Relaxed structures from a DFT study of an O vacancy near the interface of amorphous Al2O3 on bixbyite In2O3(001)

They can include metastable forms and reference structures, such as a clean host or a free molecule. Learned potentials proposed many of the starting structures, and made any amorphous part.

A reaction's end (Al44H2In48O137), relaxed in r2SCAN:
231
Lattice="10.1571 0 0 0 10.1571 0 0 0 26.5713" pbc="T T T"
O 6.471 4.03 0.108
O 1.963 4.515 0.25
O 3.876 9.48 0.323
In 2.672 7.769 0.907
In 0.077 4.979 1.03
In 0.199 9.83 1.028
In 7.865 2.699 1.074
In 7.588 7.759 1.1
In 5.285 0.586 1.218
In 2.699 2.792 1.235
In 5.334 5.428 1.242
O 9.29 1.241 2.047
O 1.185 6.436 2.111
O 6.304 9.111 2.093
O 4.193 4.043 2.273
O 3.994 6.799 2.298
O 8.74 4.144 2.436
O 9.058 8.66 2.431
O 1.708 9.155 2.363
O 3.667 1.336 2.539
O 6.786 6.348 2.487
O 6.501 1.756 2.596
O 1.381 3.629 2.696
In 7.811 0.121 3.293
In 2.644 5.262 3.288
In 9.923 2.671 3.614
In 0.459 7.76 3.609
In 5.503 7.794 3.609
In 4.93 2.655 3.763
In 2.653 0.112 3.933
In 7.81 5.245 4.002
O 1.268 1.628 4.718
O 3.988 8.721 4.74
O 8.699 1.275 4.848
O 6.453 3.714 4.799
O 9.096 6.813 4.778
O 6.763 9.22 4.838
O 1.722 6.336 4.863
O 3.662 4.122 5.001
O 6.316 6.5 5.176
O 1.226 9.092 5.177
O 4.054 1.353 5.296
O 9.204 4.016 5.254
In 2.496 2.68 6.024
In 5.255 5.009 6.124
In 0.105 0.465 6.182
In 7.742 2.692 6.207
In 0.128 5.585 6.19
In 2.655 7.769 6.17
In 7.746 7.797 6.18
In 5.202 9.963 6.203
O 6.316 1.357 7.219
O 1.37 4.093 7.215
O 9.159 9.111 7.177
O 4.015 6.283 7.271
O 1.723 1.319 7.529
O 8.679 6.319 7.532
O 3.624 9.143 7.536
O 9.093 1.737 7.624
O 6.558 4.113 7.589
O 1.241 6.909 7.593
O 6.39 8.735 7.617
H 3.861 3.653 7.942
In 7.76 0.128 8.405
H 3.58 3.174 8.462
In 2.445 5.486 8.553
In 0.486 2.701 8.752
In 4.863 7.786 8.769
In 9.892 7.8 8.784
In 5.775 2.603 8.905
In 2.662 0.151 9.069
In 7.741 5.249 9.097
O 4.045 1.802 9.847
O 9.109 3.661 9.865
O 6.398 6.816 9.866
O 1.325 8.75 9.897
O 6.87 1.202 10.034
O 1.709 4.136 9.986
O 3.615 6.429 10.012
O 8.716 9.206 9.96
O 1.281 1.366 10.334
O 9.176 6.429 10.336
O 4.083 9.202 10.317
O 6.407 4.05 10.362
In 7.839 2.705 11.348
In 0.126 4.892 11.327
In 5.253 5.611 11.32
In 7.721 7.79 11.314
In 2.688 7.87 11.35
In 0.126 10.004 11.315
In 5.191 0.523 11.372
In 2.682 2.677 11.364
O 4.138 4.034 12.171
O 6.275 9.122 12.271
O 9.211 1.372 12.413
O 1.228 6.444 12.353
O 6.805 6.361 12.637
O 6.429 1.814 12.662
O 8.769 4.129 12.675
O 4.03 6.886 12.71
O 9.096 8.774 12.662
O 1.675 9.216 12.689
O 3.633 1.302 12.834
O 1.359 3.653 12.754
In 2.726 5.281 13.387
In 7.682 0.125 13.458
In 0.395 7.743 13.825
In 4.929 2.748 13.876
In 10.009 2.741 13.956
In 5.514 7.75 13.967
In 7.873 5.319 14.184
In 2.565 0.072 14.31
O 3.803 4.245 14.814
O 8.913 6.995 14.902
O 6.975 8.972 14.92
O 4.154 9.043 15.025
O 1.072 1.42 15.105
O 6.721 3.576 15.102
O 8.687 1.129 15.223
O 5.8 1.246 15.219
O 6.091 6.147 15.28
O 2.133 6.297 15.251
O 9.344 4.175 15.364
O 1.107 8.91 15.464
Al 7.254 2.003 15.799
Al 8.004 8.088 15.978
Al 4.782 0.139 16.108
Al 10.139 0.18 16.115
O 3.349 1.17 16.282
Al 6.035 4.742 16.281
Al 3.059 4.938 16.288
O 1.605 3.878 16.434
Al 1.921 2.097 16.746
Al 0.063 4.786 16.746
Al 1.687 7.322 16.673
O 9.141 9.07 16.951
O 4.631 4.089 17.122
O 0.13 6.517 17.219
O 7.474 4.876 17.405
O 7.066 7.603 17.375
O 0.631 1.087 17.548
O 7.308 2.061 17.563
O 2.873 6.137 17.638
O 5.583 9.893 17.596
O 1.475 8.518 18.032
O 9.771 3.942 18.336
Al 8.009 3.469 18.425
Al 7.593 6.319 18.416
Al 9.88 8.127 18.376
O 2.456 2.776 18.481
Al 4.176 3.199 18.563
Al 5.86 8.297 18.589
Al 6.521 0.811 18.721
O 4.149 8.006 18.995
Al 0.761 0.701 19.282
O 5.02 1.815 19.379
Al 1.1 3.582 19.369
Al 3.387 6.235 19.394
O 6.204 6.59 19.404
Al 2.602 8.72 19.366
O 8.905 6.947 19.459
O 6.824 9.405 19.609
O 9.752 9.527 19.625
O 6.931 3.907 19.722
O 4.29 4.569 19.654
O 2.463 0.273 19.768
O 7.728 1.447 20.037
O 0.306 2.186 20.177
O 1.888 4.86 20.282
O 2.106 7.313 20.292
Al 5.943 5.308 20.598
Al 8.242 9.829 20.664
Al 3.938 1.016 20.769
Al 6.489 2.563 20.912
O 4.292 6.265 21.213
Al 8.569 6.779 21.26
Al 3.684 4.246 21.417
O 3.105 2.479 21.507
Al 9.263 2.265 21.562
Al 1.661 6.163 21.638
O 5.54 1.219 21.727
O 7.309 5.673 21.733
O 5.445 3.94 21.783
O 7.9 8.367 21.794
O 3.741 9.495 21.765
O 9.168 0.536 22.017
O 10.052 6.11 22
O 7.758 2.945 22.102
Al 3.99 7.722 22.19
O 0.151 3.386 22.503
O 2.508 4.676 22.713
Al 1.833 2.855 22.81
O 1.494 0.972 22.925
O 2.397 7.354 22.851
Al 6.933 4.232 23.077
Al 2.935 10.155 23.191
Al 6.94 8.294 23.33
Al 0.012 0.075 23.389
Al 9.948 4.948 23.398
Al 5.732 1.186 23.471
O 5.218 7.744 23.482
O 0.107 8.567 23.926
O 6.903 10.022 23.961
O 4.109 0.923 24.113
O 6.161 2.732 24.152
O 8.424 4.664 24.162
O 6.115 5.392 24.15
O 7.946 7.368 24.414
Al 1.75 7.708 24.525
O 1.672 3.139 24.591
O 0.848 5.866 24.553
O 2.485 9.359 24.645
O 9.5 1.055 24.768
Al 4.829 6.364 24.875
Al 2.33 4.863 25.125
Al 7.48 5.794 25.245
O 4.111 4.594 25.301
Al 7.929 0.356 25.351
O 3.133 6.817 25.424
Al 9.445 7.766 25.365
Al 0.476 2.251 25.561
Al 5.265 3.276 25.56
Al 3.224 0.482 25.736
O 6.018 6.736 26.269
O 0.871 8.064 26.293
O 8.608 9.146 26.274
O 4.216 2.022 26.422
O 1.595 1.173 26.517
O 6.938 1.179 26.484
O 9.592 3.233 26.529
O 8.788 6.339 26.515

A reaction's end (Al44H2In48O137), relaxed in r2SCAN:
231
Lattice="10.1571 0 0 0 10.1571 0 0 0 26.5713" pbc="T T T"
O 6.504 4.02 0.117
O 1.97 4.514 0.247
O 3.892 9.459 0.327
In 2.689 7.752 0.927
In 7.891 2.683 1.108
In 0.098 4.954 1.063
In 7.613 7.746 1.126
In 0.223 9.818 1.05
In 5.3 0.564 1.226
In 2.714 2.784 1.214
In 5.361 5.422 1.245
O 9.331 1.23 2.083
O 1.209 6.425 2.133
O 6.322 9.091 2.116
O 4.212 4.024 2.222
O 4.019 6.781 2.314
O 1.731 9.144 2.39
O 3.663 1.327 2.501
O 8.765 4.122 2.479
O 6.813 6.326 2.51
O 9.086 8.645 2.458
O 6.521 1.729 2.604
O 1.387 3.624 2.675
In 7.841 0.112 3.312
In 2.668 5.238 3.303
In 0.49 7.745 3.646
In 5.538 7.756 3.646
In 4.936 2.656 3.733
In 9.992 2.662 3.678
In 2.684 0.11 3.952
In 7.836 5.225 4.048
O 1.365 1.673 4.813
O 6.471 3.679 4.791
O 9.133 6.794 4.813
O 4.01 8.665 4.752
O 6.81 9.178 4.838
O 8.749 1.268 4.857
O 3.684 4.135 4.904
O 1.739 6.33 4.88
O 4.127 1.251 5.166
O 6.352 6.446 5.208
O 1.257 9.091 5.197
O 9.233 4.016 5.29
In 0.146 0.478 6.215
In 2.708 2.619 6.181
In 7.758 2.687 6.231
In 5.246 4.93 6.155
In 0.199 5.556 6.247
In 2.677 7.746 6.215
In 7.774 7.774 6.21
In 5.241 9.948 6.194
O 6.34 1.353 7.173
H 4.221 2.945 7.187
O 1.416 4.039 7.229
O 4.096 6.361 7.196
O 9.177 9.116 7.184
O 6.687 4.139 7.546
O 3.634 9.183 7.532
O 1.688 1.253 7.573
O 9.112 1.743 7.628
O 8.736 6.33 7.55
O 6.406 8.736 7.611
O 1.339 6.811 7.671
In 7.728 0.188 8.406
In 2.685 5.289 8.555
In 0.497 2.715 8.762
In 5.494 2.771 8.806
In 4.85 7.816 8.762
In 9.934 7.79 8.775
H 4.197 4.266 8.971
In 2.656 0.165 9.102
In 7.742 5.255 9.095
O 9.096 3.677 9.841
O 6.392 6.839 9.83
O 6.747 1.324 9.927
O 3.964 1.753 9.912
O 1.298 8.784 9.899
O 8.688 9.234 9.934
O 1.639 4.156 10.028
O 3.59 6.531 10.016
O 9.163 6.459 10.336
O 4.076 9.207 10.319
O 1.228 1.384 10.352
O 6.414 4.096 10.353
In 5.176 0.568 11.326
In 7.781 2.723 11.279
In 0.099 4.907 11.323
In 5.213 5.623 11.26
In 7.695 7.811 11.285
In 0.087 10.022 11.303
In 2.649 2.706 11.353
In 2.666 7.893 11.35
O 4.115 4.058 12.162
O 6.258 9.156 12.235
O 9.158 1.39 12.382
O 1.206 6.46 12.357
O 6.407 1.834 12.638
O 8.739 4.133 12.65
O 6.773 6.384 12.607
O 9.068 8.789 12.644
O 4.007 6.896 12.708
O 1.647 9.238 12.678
O 3.606 1.327 12.844
O 1.341 3.667 12.774
In 7.646 0.148 13.439
In 2.712 5.293 13.385
In 0.37 7.766 13.808
In 9.976 2.746 13.932
In 4.91 2.76 13.857
In 5.499 7.758 13.938
In 7.851 5.33 14.151
In 2.555 0.089 14.297
O 3.808 4.265 14.812
O 8.899 7.001 14.881
O 6.96 8.977 14.897
O 4.143 9.053 15.008
O 1.052 1.428 15.093
O 6.707 3.585 15.086
O 8.67 1.138 15.205
O 5.79 1.253 15.204
O 9.327 4.184 15.346
O 6.094 6.162 15.266
O 2.129 6.299 15.254
O 1.095 8.916 15.453
Al 7.24 2.014 15.787
Al 7.985 8.091 15.959
Al 4.773 0.145 16.094
Al 10.126 0.188 16.101
O 3.337 1.175 16.274
Al 6.023 4.751 16.262
Al 3.05 4.943 16.284
O 1.595 3.883 16.426
Al 1.908 2.102 16.732
Al 0.051 4.79 16.727
Al 1.675 7.325 16.665
O 9.126 9.075 16.934
O 4.627 4.097 17.121
O 0.115 6.522 17.206
O 7.461 4.88 17.395
O 7.059 7.608 17.367
O 0.622 1.089 17.539
O 7.299 2.066 17.555
O 2.862 6.137 17.64
O 5.576 9.899 17.585
O 1.464 8.519 18.026
O 9.764 3.947 18.326
Al 8.001 3.476 18.413
Al 7.586 6.322 18.405
Al 9.865 8.134 18.36
O 2.448 2.78 18.474
Al 4.169 3.201 18.557
Al 5.854 8.302 18.579
Al 6.517 0.813 18.713
O 4.144 8.009 18.988
Al 0.757 0.703 19.273
O 5.015 1.816 19.378
Al 1.094 3.587 19.362
Al 3.395 6.24 19.389
O 6.198 6.589 19.399
Al 2.594 8.718 19.359
O 8.898 6.95 19.452
O 6.817 9.405 19.604
O 9.743 9.53 19.615
O 6.932 3.908 19.72
O 4.286 4.567 19.655
O 2.458 0.27 19.769
O 7.723 1.444 20.033
O 0.303 2.188 20.172
O 1.884 4.849 20.297
O 2.107 7.309 20.288
Al 5.945 5.308 20.596
Al 8.237 9.831 20.66
Al 3.94 1.013 20.768
Al 6.493 2.563 20.909
O 4.296 6.266 21.213
Al 8.571 6.779 21.253
Al 3.684 4.242 21.418
O 3.108 2.473 21.513
Al 9.271 2.265 21.563
Al 1.664 6.163 21.634
O 5.547 1.217 21.728
O 7.311 5.675 21.735
O 5.449 3.941 21.785
O 7.904 8.366 21.798
O 3.748 9.491 21.766
O 9.172 0.535 22.017
O 10.055 6.113 22.001
O 7.766 2.947 22.098
Al 4 7.719 22.195
O 0.16 3.384 22.508
O 2.519 4.672 22.728
Al 1.84 2.85 22.816
O 1.499 0.966 22.935
O 2.404 7.351 22.852
Al 6.942 4.231 23.077
Al 2.942 10.149 23.192
Al 6.954 8.285 23.34
Al 0.013 0.071 23.392
Al 9.959 4.949 23.398
Al 5.744 1.18 23.472
O 5.229 7.735 23.49
O 0.118 8.566 23.944
O 6.913 10.013 23.975
O 4.121 0.912 24.113
O 6.177 2.724 24.157
O 8.438 4.66 24.166
O 6.13 5.385 24.164
O 7.96 7.363 24.432
Al 1.764 7.701 24.529
O 1.678 3.132 24.599
O 0.858 5.87 24.557
O 2.502 9.348 24.648
O 9.505 1.048 24.776
Al 4.844 6.358 24.885
Al 2.345 4.859 25.122
O 4.128 4.585 25.318
Al 7.498 5.782 25.259
Al 7.941 0.344 25.367
O 3.146 6.808 25.431
Al 9.462 7.757 25.383
Al 0.484 2.24 25.567
Al 5.288 3.267 25.569
Al 3.244 0.466 25.738
O 6.036 6.731 26.283
O 0.89 8.062 26.315
O 8.626 9.137 26.297
O 4.239 2.003 26.416
O 1.607 1.159 26.519
O 6.962 1.167 26.508
O 8.806 6.327 26.536
O 9.607 3.217 26.552

A reaction's end (Al44In48O137), relaxed in r2SCAN:
229
Lattice="10.1571 0 0 0 10.1571 0 0 0 26.5713" pbc="T T T"
O 6.497 4.023 0.129
O 1.978 4.517 0.257
O 3.894 9.473 0.339
In 2.692 7.766 0.938
In 7.896 2.693 1.11
In 0.103 4.965 1.064
In 7.615 7.756 1.126
In 0.228 9.83 1.053
In 5.306 0.575 1.236
In 2.723 2.791 1.231
In 5.361 5.43 1.254
O 9.336 1.241 2.084
O 1.216 6.434 2.136
O 6.326 9.099 2.118
O 4.213 4.038 2.252
O 4.021 6.792 2.324
O 1.734 9.164 2.401
O 3.679 1.336 2.538
O 8.771 4.135 2.47
O 6.812 6.341 2.51
O 9.089 8.656 2.455
O 6.525 1.738 2.613
O 1.397 3.631 2.684
In 7.846 0.12 3.313
In 2.671 5.245 3.32
In 0.493 7.759 3.642
In 5.532 7.771 3.647
In 10 2.671 3.679
In 4.944 2.665 3.759
In 2.674 0.144 3.978
In 7.828 5.234 4.038
O 1.371 1.7 4.838
O 6.476 3.693 4.79
O 9.125 6.81 4.802
O 4.01 8.707 4.756
O 6.805 9.192 4.84
O 8.759 1.271 4.856
O 1.744 6.344 4.885
O 3.688 4.126 4.96
O 6.336 6.46 5.212
O 1.253 9.105 5.201
O 4.117 1.315 5.259
O 9.232 4.027 5.264
In 0.152 0.491 6.221
In 2.714 2.66 6.236
In 7.779 2.695 6.218
In 5.265 4.939 6.186
In 0.168 5.578 6.229
In 2.671 7.769 6.213
In 7.769 7.788 6.206
In 5.237 9.948 6.204
O 6.337 1.365 7.151
O 1.35 4.048 7.221
O 4.082 6.359 7.227
O 9.176 9.127 7.182
O 6.74 4.138 7.532
O 8.724 6.35 7.548
O 3.634 9.179 7.543
O 1.709 1.27 7.586
O 9.114 1.739 7.634
O 6.404 8.742 7.619
O 1.321 6.83 7.655
In 7.731 0.188 8.406
In 2.634 5.296 8.485
In 5.463 2.733 8.724
In 0.488 2.704 8.774
In 4.857 7.801 8.767
In 9.92 7.795 8.773
In 2.652 0.152 9.112
In 7.741 5.253 9.089
O 6.398 6.834 9.844
O 6.729 1.316 9.909
O 3.954 1.751 9.923
O 9.092 3.676 9.857
O 1.303 8.759 9.9
O 8.69 9.232 9.939
O 1.687 4.139 9.998
O 3.613 6.416 9.985
O 6.335 4.075 10.282
O 9.165 6.448 10.334
O 4.07 9.167 10.32
O 1.217 1.369 10.359
In 5.171 0.554 11.32
In 7.746 2.721 11.26
In 0.102 4.891 11.315
In 5.23 5.608 11.289
In 2.663 7.843 11.327
In 7.7 7.807 11.288
In 0.088 10.008 11.313
In 2.643 2.682 11.37
O 4.112 4.041 12.173
O 6.255 9.149 12.235
O 1.208 6.44 12.348
O 9.141 1.382 12.373
O 6.394 1.829 12.632
O 8.717 4.124 12.637
O 6.779 6.377 12.613
O 4.008 6.882 12.696
O 9.069 8.778 12.651
O 1.655 9.207 12.673
O 1.324 3.658 12.762
O 3.601 1.31 12.852
In 7.641 0.145 13.436
In 2.709 5.278 13.386
In 0.376 7.751 13.808
In 4.903 2.747 13.864
In 9.958 2.731 13.922
In 5.495 7.753 13.94
In 7.851 5.321 14.155
In 2.549 0.071 14.294
O 3.797 4.253 14.815
O 8.899 6.992 14.882
O 6.961 8.969 14.894
O 4.14 9.041 15.014
O 1.048 1.422 15.087
O 6.702 3.577 15.091
O 8.666 1.134 15.205
O 5.789 1.241 15.203
O 2.122 6.296 15.248
O 9.327 4.178 15.338
O 6.086 6.153 15.263
O 1.092 8.911 15.453
Al 7.236 2.007 15.79
Al 7.988 8.087 15.958
Al 4.769 0.137 16.096
Al 10.125 0.185 16.099
O 3.335 1.17 16.271
Al 6.022 4.747 16.266
Al 3.046 4.939 16.286
O 1.59 3.88 16.425
Al 1.906 2.099 16.728
Al 0.046 4.786 16.723
Al 1.671 7.321 16.664
O 9.126 9.074 16.933
O 4.624 4.095 17.122
O 0.111 6.518 17.204
O 7.461 4.878 17.395
O 7.059 7.605 17.365
O 0.623 1.087 17.537
O 7.297 2.063 17.556
O 2.856 6.135 17.638
O 5.574 9.896 17.587
O 1.464 8.515 18.026
O 9.761 3.944 18.322
Al 8 3.473 18.414
Al 7.591 6.321 18.405
Al 9.865 8.137 18.363
O 2.447 2.779 18.472
Al 4.168 3.2 18.56
Al 5.854 8.297 18.581
Al 6.514 0.811 18.716
O 4.144 8.003 18.986
Al 0.759 0.707 19.273
O 5.013 1.814 19.379
Al 1.094 3.591 19.357
Al 3.379 6.232 19.391
O 6.205 6.591 19.401
Al 2.597 8.718 19.357
O 8.902 6.952 19.453
O 6.819 9.404 19.604
O 9.745 9.535 19.615
O 6.933 3.909 19.722
O 4.287 4.566 19.657
O 2.46 0.271 19.769
O 7.722 1.444 20.035
O 0.305 2.193 20.172
O 1.882 4.865 20.278
O 2.109 7.318 20.295
Al 5.948 5.312 20.597
Al 8.24 9.834 20.66
Al 3.941 1.015 20.771
Al 6.497 2.565 20.913
O 4.298 6.267 21.215
Al 8.574 6.782 21.256
Al 3.693 4.245 21.42
O 3.112 2.478 21.513
Al 9.276 2.269 21.566
Al 1.668 6.167 21.638
O 5.548 1.222 21.732
O 7.315 5.677 21.736
O 5.454 3.944 21.789
O 7.907 8.371 21.799
O 3.751 9.497 21.771
O 9.178 0.538 22.018
O 10.059 6.117 22.005
O 7.77 2.95 22.101
Al 4.002 7.722 22.195
O 0.163 3.388 22.511
O 2.515 4.677 22.713
Al 1.844 2.856 22.817
O 1.505 0.972 22.939
O 2.41 7.354 22.858
Al 6.947 4.237 23.08
Al 2.949 -0.001 23.199
Al 6.956 8.294 23.341
Al 0.019 0.077 23.394
Al 9.966 4.954 23.403
Al 5.747 1.188 23.476
O 5.232 7.742 23.49
O 0.125 8.572 23.948
O 6.917 10.022 23.977
O 4.125 0.923 24.121
O 6.182 2.732 24.162
O 8.442 4.669 24.168
O 6.135 5.392 24.166
O 7.964 7.375 24.433
Al 1.771 7.708 24.536
O 1.684 3.142 24.6
O 0.866 5.873 24.562
O 2.51 9.355 24.655
O 9.512 1.056 24.778
Al 4.847 6.363 24.888
Al 2.348 4.866 25.135
O 4.13 4.59 25.314
Al 7.503 5.795 25.257
Al 7.945 0.354 25.369
O 3.151 6.814 25.44
Al 9.466 7.77 25.386
Al 0.491 2.25 25.57
Al 5.291 3.274 25.574
Al 3.248 0.475 25.746
O 6.039 6.735 26.286
O 0.895 8.071 26.319
O 8.63 9.148 26.299
O 4.242 2.012 26.43
O 1.614 1.17 26.526
O 6.966 1.176 26.512
O 9.611 3.228 26.549
O 8.81 6.338 26.535

A reaction's end (Al44H2In48O137), relaxed in HSE06:
231
Lattice="10.1571 0 0 0 10.1571 0 0 0 26.5713" pbc="T T T"
O 6.421 3.991 0.16
O 1.946 4.489 0.25
O 3.865 9.494 0.337
In 2.674 7.779 0.915
In 0.074 4.969 1.039
In 0.196 9.836 1.045
In 7.856 2.691 1.083
In 7.598 7.761 1.112
In 5.284 0.584 1.222
In 2.704 2.791 1.25
In 5.343 5.429 1.264
O 9.285 1.24 2.06
O 1.178 6.427 2.117
O 6.306 9.105 2.096
O 4.182 4.054 2.292
O 3.994 6.799 2.295
O 8.739 4.138 2.442
O 9.058 8.665 2.442
O 1.701 9.154 2.37
O 3.667 1.338 2.547
O 6.791 6.353 2.494
O 6.492 1.742 2.605
O 1.381 3.624 2.703
In 7.807 0.122 3.302
In 2.637 5.26 3.295
In 9.925 2.669 3.621
In 0.458 7.755 3.613
In 5.504 7.797 3.615
In 4.928 2.657 3.77
In 2.655 0.11 3.938
In 7.814 5.242 4.007
O 1.271 1.625 4.726
O 3.989 8.721 4.742
O 6.456 3.714 4.802
O 9.097 6.806 4.783
O 6.762 9.216 4.842
O 8.705 1.274 4.851
O 1.723 6.337 4.866
O 3.668 4.114 5.02
O 6.318 6.497 5.175
O 1.228 9.091 5.176
O 4.058 1.349 5.296
O 9.204 4.016 5.256
In 2.498 2.673 6.029
In 5.26 5.011 6.125
In 0.106 0.463 6.184
In 7.746 2.688 6.207
In 0.129 5.582 6.194
In 2.654 7.771 6.172
In 7.746 7.795 6.184
In 5.205 9.963 6.206
O 6.325 1.355 7.222
O 1.376 4.091 7.218
O 9.158 9.112 7.176
O 4.016 6.28 7.274
O 1.724 1.32 7.535
O 8.682 6.32 7.536
O 3.628 9.141 7.539
O 9.099 1.738 7.622
O 6.553 4.11 7.591
O 1.242 6.906 7.595
O 6.391 8.738 7.617
H 3.872 3.67 7.966
In 7.764 0.129 8.402
H 3.584 3.192 8.482
In 2.447 5.491 8.552
In 0.489 2.705 8.752
In 4.864 7.788 8.768
In 9.896 7.804 8.783
In 5.787 2.602 8.906
In 2.667 0.154 9.071
In 7.745 5.252 9.097
O 4.059 1.809 9.851
O 9.116 3.666 9.868
O 6.397 6.816 9.865
O 1.327 8.758 9.898
O 6.878 1.21 10.03
O 1.709 4.147 9.983
O 3.615 6.439 10.009
O 8.723 9.207 9.952
O 1.292 1.373 10.333
O 9.179 6.433 10.334
O 4.083 9.209 10.317
O 6.416 4.054 10.359
In 7.842 2.712 11.348
In 0.132 4.899 11.326
In 5.256 5.615 11.315
In 7.723 7.795 11.306
In 2.692 7.875 11.348
In 0.131 10.012 11.306
In 5.197 0.527 11.367
In 2.689 2.688 11.359
O 4.139 4.046 12.169
O 6.288 9.132 12.259
O 9.213 1.377 12.409
O 1.234 6.447 12.366
O 6.807 6.367 12.627
O 9.099 8.785 12.644
O 6.433 1.815 12.658
O 1.365 3.66 12.747
O 8.777 4.135 12.669
O 4.035 6.888 12.705
O 1.677 9.222 12.681
O 3.638 1.312 12.828
In 7.688 0.128 13.45
In 2.736 5.286 13.391
In 0.386 7.76 13.808
In 4.931 2.743 13.871
In 10.019 2.743 13.945
In 5.524 7.75 13.956
In 7.877 5.319 14.175
In 2.57 0.07 14.302
O 3.811 4.241 14.81
O 8.915 6.995 14.878
O 6.985 8.966 14.902
O 4.17 9.058 14.996
O 1.068 1.412 15.091
O 6.724 3.576 15.099
O 8.684 1.125 15.217
O 5.801 1.255 15.222
O 9.347 4.168 15.349
O 6.109 6.145 15.267
O 2.15 6.281 15.26
O 1.108 8.903 15.446
Al 7.258 2.004 15.798
Al 8.005 8.078 15.965
Al 4.786 0.14 16.098
Al 10.145 0.172 16.103
O 3.344 1.16 16.259
Al 6.034 4.741 16.27
Al 3.058 4.926 16.287
O 1.603 3.864 16.427
Al 1.923 2.086 16.735
Al 0.06 4.772 16.735
Al 1.678 7.293 16.677
O 9.147 9.06 16.933
O 4.631 4.092 17.12
O 0.117 6.502 17.203
O 7.466 4.878 17.405
O 7.068 7.606 17.371
O 0.642 1.072 17.537
O 7.308 2.061 17.564
O 2.858 6.118 17.643
O 5.576 9.896 17.594
O 1.47 8.495 18.029
O 9.767 3.934 18.324
Al 8.003 3.472 18.42
Al 7.594 6.322 18.411
Al 9.873 8.131 18.366
O 2.459 2.769 18.47
Al 4.176 3.201 18.562
Al 5.859 8.297 18.586
Al 6.515 0.815 18.722
O 4.148 7.994 18.985
Al 0.765 0.698 19.274
O 5.016 1.815 19.38
Al 1.102 3.58 19.354
Al 3.365 6.219 19.398
O 6.212 6.594 19.406
Al 2.605 8.71 19.358
O 8.907 6.951 19.452
O 6.824 9.411 19.601
O 9.748 9.531 19.61
O 6.934 3.905 19.724
O 4.294 4.566 19.654
O 2.463 0.262 19.764
O 7.723 1.446 20.045
O 0.304 2.185 20.162
O 1.889 4.873 20.248
O 2.116 7.319 20.304
Al 5.944 5.31 20.596
Al 8.244 9.829 20.656
Al 3.932 1.018 20.771
Al 6.486 2.567 20.915
O 4.286 6.258 21.212
Al 8.569 6.78 21.254
Al 3.688 4.246 21.411
Al 9.254 2.26 21.548
O 3.1 2.481 21.501
Al 1.667 6.158 21.637
O 5.53 1.228 21.73
O 7.311 5.673 21.729
O 5.447 3.945 21.783
O 7.899 8.369 21.788
O 3.739 9.498 21.772
O 9.178 0.533 22.009
O 10.056 6.113 21.992
O 7.754 2.941 22.108
Al 3.985 7.719 22.187
O 0.142 3.387 22.483
O 2.49 4.673 22.681
Al 1.821 2.859 22.797
O 1.498 0.977 22.932
O 2.401 7.349 22.859
Al 6.939 4.237 23.079
Al 2.94 0.004 23.198
Al 6.936 8.308 23.323
Al 0.014 0.084 23.392
Al 9.963 4.95 23.388
Al 5.728 1.199 23.474
O 5.222 7.74 23.473
O 0.117 8.579 23.936
O 6.899 10.033 23.961
O 4.109 0.929 24.121
O 6.157 2.74 24.162
O 8.433 4.69 24.153
O 6.125 5.394 24.161
O 7.95 7.404 24.416
O 0.862 5.868 24.547
Al 1.759 7.709 24.532
O 1.645 3.153 24.577
O 2.494 9.362 24.648
O 9.495 1.061 24.768
Al 4.829 6.354 24.884
Al 2.319 4.859 25.136
Al 7.494 5.836 25.224
O 4.098 4.593 25.274
Al 7.927 0.358 25.354
O 3.139 6.821 25.445
Al 9.453 7.791 25.374
Al 0.469 2.26 25.566
Al 5.249 3.277 25.566
Al 3.217 0.489 25.744
O 6.026 6.719 26.276
O 0.878 8.075 26.302
O 8.615 9.158 26.289
O 4.201 2.023 26.429
O 1.585 1.181 26.521
O 6.938 1.169 26.495
O 9.577 3.231 26.538
O 8.791 6.355 26.511
